Relaxed surfaces of TeMg3Se2 (P-3m1)

Miller indices refer to the conventional cell with roughly a = 4.0 Å, c = 9.7 Å. A slab's termination, or an adsorbate's site, needn't be the most stable one. Unless it was free, the lattice is the bulk crystal's, which may come from another functional.

A (01-12) slab (15 Mg, 10 Se and 5 Te atoms), relaxed in r2SCAN:
30
Lattice="3.9842 0 0 0 11.9571 0 0 0 25.7615" pbc="T T F"
Te 0 11.918 6.848
Se 0 4.087 7.205
Mg 1.992 2.126 7.299
Se 0 7.935 7.3
Mg 1.992 9.828 7.426
Mg 1.992 6.012 7.484
Mg 0 11.818 9.819
Mg 0 4.112 9.935
Mg 0 7.985 10.042
Te 1.992 1.937 10.072
Se 1.992 6.027 10.088
Se 1.992 9.964 10.078
Mg 1.992 6.142 12.797
Se 0 8.045 12.786
Te 0 3.983 12.881
Mg 1.992 9.961 12.881
Mg 1.992 1.823 12.965
Se 0 11.877 12.975
Se 1.992 1.938 15.673
Te 1.992 6.028 15.69
Se 1.992 9.958 15.684
Mg 0 11.938 15.719
Mg 0 3.853 15.826
Mg 0 8.105 15.942
Mg 1.992 1.953 18.277
Mg 1.992 10.094 18.336
Se 0 0.03 18.461
Mg 1.992 5.839 18.463
Se 0 3.879 18.556
Te 0 8.004 18.914

A (01-11) slab (30 Mg, 20 Se and 10 Te atoms), relaxed in r2SCAN:
60
Lattice="7.9683 0 0 -1.9921 10.3565 0 0 0 30.5864" pbc="T T F"
Te 0.026 0.644 6.49
Mg 1.754 2.392 7.8
Mg 6.238 2.376 7.791
Se 4.003 3.896 8.111
Se -0.002 4.271 8.339
Mg 2.003 5.905 9.046
Mg 6.008 9.664 8.979
Mg 5.946 5.869 9.097
Se 3.985 7.649 9.319
Se -0.016 7.739 9.373
Mg 1.979 9.362 10.11
Te 5.988 1.047 10.257
Te 1.988 1.119 10.292
Mg 3.983 3.202 10.76
Mg 0.025 3.295 10.9
Se 2.023 5.084 11.527
Se 5.952 5.03 11.553
Mg -0.059 6.991 12.02
Mg 4.038 6.978 12.032
Se 1.995 8.769 12.673
Se 5.974 8.771 12.705
Mg 1.951 0.225 13.189
Mg 6.016 0.224 13.167
Te -0.003 2.328 13.618
Te 3.986 2.287 13.577
Mg 2.014 4.38 14.186
Mg 5.955 4.364 14.243
Se 0.002 6.176 14.708
Se 3.983 6.181 14.729
Mg 5.983 8.068 15.246
Mg 1.986 8.036 15.34
Se -0.002 9.928 15.879
Se 3.985 9.923 15.857
Mg 4.006 1.383 16.344
Mg -0.022 1.368 16.4
Te 1.995 3.42 16.969
Te 5.975 3.461 17.01
Mg 0.041 5.523 17.398
Mg 3.944 5.523 17.42
Se 1.994 7.334 17.882
Se 5.974 7.336 17.914
Mg 0.059 9.113 18.567
Mg 3.93 9.126 18.554
Se 4.008 0.718 19.033
Se -0.031 0.663 19.059
Mg 1.967 2.452 19.686
Mg 5.977 2.546 19.826
Te 0.004 4.629 20.294
Te 3.973 4.701 20.329
Mg 5.989 6.742 20.476
Se 0.016 8.365 21.213
Se 3.983 8.455 21.267
Mg 2.023 10.236 21.489
Mg 5.965 10.2 21.54
Mg 1.96 6.441 21.607
Se 1.994 1.477 22.247
Se 5.958 1.852 22.475
Mg 0.238 3.356 22.787
Mg 3.723 3.372 22.796
Te 1.967 5.104 24.097

A (01-13) slab (30 Mg, 20 Se and 10 Te atoms), relaxed in r2SCAN with the first 22 atoms held:
60
Lattice="7.9683 0 0 -1.9921 14.2302 0 0 0 26.1584" pbc="T T F"
Se 0 8.976 11.054
Se 3.984 8.976 11.054
Mg 1.992 7.074 11.393
Mg 5.976 7.074 11.393
Te 0 5.02 11.895
Te 3.984 5.02 11.895
Mg 1.992 2.965 12.397
Mg 5.976 2.965 12.397
Se 0 1.063 12.737
Se 3.984 1.063 12.737
Mg 0 13.39 13.079
Mg 3.984 13.39 13.079
Se 1.992 11.486 13.421
Se 5.976 11.486 13.421
Mg 0 9.584 13.761
Mg 3.984 9.584 13.761
Te 1.992 7.53 14.263
Te 5.976 7.53 14.263
Mg 0 5.475 14.765
Mg 3.984 5.475 14.765
Se 1.992 3.573 15.105
Se 5.976 3.573 15.105
Te 5.98 13.675 6.655
Mg -0.228 11.896 7.806
Mg 4.218 11.902 7.82
Se 1.993 10.448 7.941
Se 5.978 9.972 8.051
Mg 0.018 8.29 8.559
Mg 3.975 8.287 8.56
Se 5.987 6.383 8.683
Se 1.997 6.53 8.664
Mg 4.026 4.558 9.136
Mg -0.046 4.526 9.171
Mg 0.02 0.411 9.282
Te 5.945 2.404 9.339
Te 2.014 2.525 9.253
Mg 3.955 0.565 10.158
Se 3.998 12.835 10.318
Se -0.004 12.872 10.301
Mg 5.966 10.854 10.691
Mg 1.997 10.981 10.695
Mg -0.005 1.568 15.463
Mg 3.994 1.695 15.467
Se 3.97 13.944 15.84
Se 0.004 13.908 15.858
Mg 6.006 11.985 16
Te 4.015 10.145 16.819
Te -0.022 10.024 16.905
Mg 1.972 12.138 16.877
Mg 2.038 8.024 16.988
Mg 5.935 7.992 17.023
Se -0.005 6.02 17.495
Se 3.974 6.167 17.475
Mg 1.974 4.259 17.599
Mg 5.986 4.263 17.599
Se 3.982 2.577 18.107
Se -0.001 2.102 18.217
Mg 5.743 0.647 18.338
Mg 2.22 0.653 18.352
Te 1.989 13.104 19.504

A (12-32) slab (27 Mg, 18 Se and 9 Te atoms), relaxed in r2SCAN:
54
Lattice="10.5411 0 0 3.0118 10.1072 0 0 0 24.4758" pbc="T T F"
Te 10.578 0.376 6.608
Se 4.4 3.643 7.259
Se 8.774 6.663 7.254
Mg 2.183 2.073 7.401
Mg 10.804 8.197 7.488
Mg 6.509 5.224 7.641
Te 6.689 0.426 8.142
Mg 9.215 2.041 8.446
Se 11.297 3.877 8.506
Se 5.198 7.133 8.65
Mg 7.548 8.513 8.656
Mg 3.085 5.314 8.755
Mg 3.598 9.219 9.057
Se 12.11 7.417 9.529
Mg 5.212 2.545 9.589
Se 7.533 3.974 9.647
Mg 9.685 5.696 9.636
Te 3.017 0.634 9.666
Mg 10.461 9.393 10.819
Mg 1.45 2.936 10.918
Te 9.825 0.932 10.969
Mg 5.924 6.171 11.049
Se 8.278 7.711 11.073
Se 3.762 4.444 11.151
Se 10.512 4.838 12.043
Te 6.024 1.346 12.238
Mg 8.331 3.182 12.164
Mg 2.259 6.4 12.238
Mg 6.728 9.618 12.312
Se 4.546 7.961 12.432
Se 11.297 8.355 13.325
Se 6.78 5.089 13.402
Mg 9.134 6.628 13.427
Te 2.222 1.761 13.507
Mg 3.068 9.864 13.558
Mg 4.598 3.406 13.656
Te 9.03 2.058 14.81
Mg 5.373 7.104 14.84
Se 7.526 8.825 14.829
Mg 6.835 0.147 14.887
Se 2.949 5.383 14.946
Mg 11.461 3.58 15.419
Mg 11.973 7.486 15.721
Mg 7.511 4.286 15.82
Se 9.861 5.667 15.826
Mg 2.832 0.651 16.03
Se 3.761 8.922 15.97
Te 5.358 2.266 16.333
Mg 8.55 7.576 16.835
Mg 4.254 4.602 16.988
Mg 9.864 0.619 17.075
Se 6.285 6.137 17.222
Se 10.659 9.156 17.217
Te 1.469 2.317 17.867
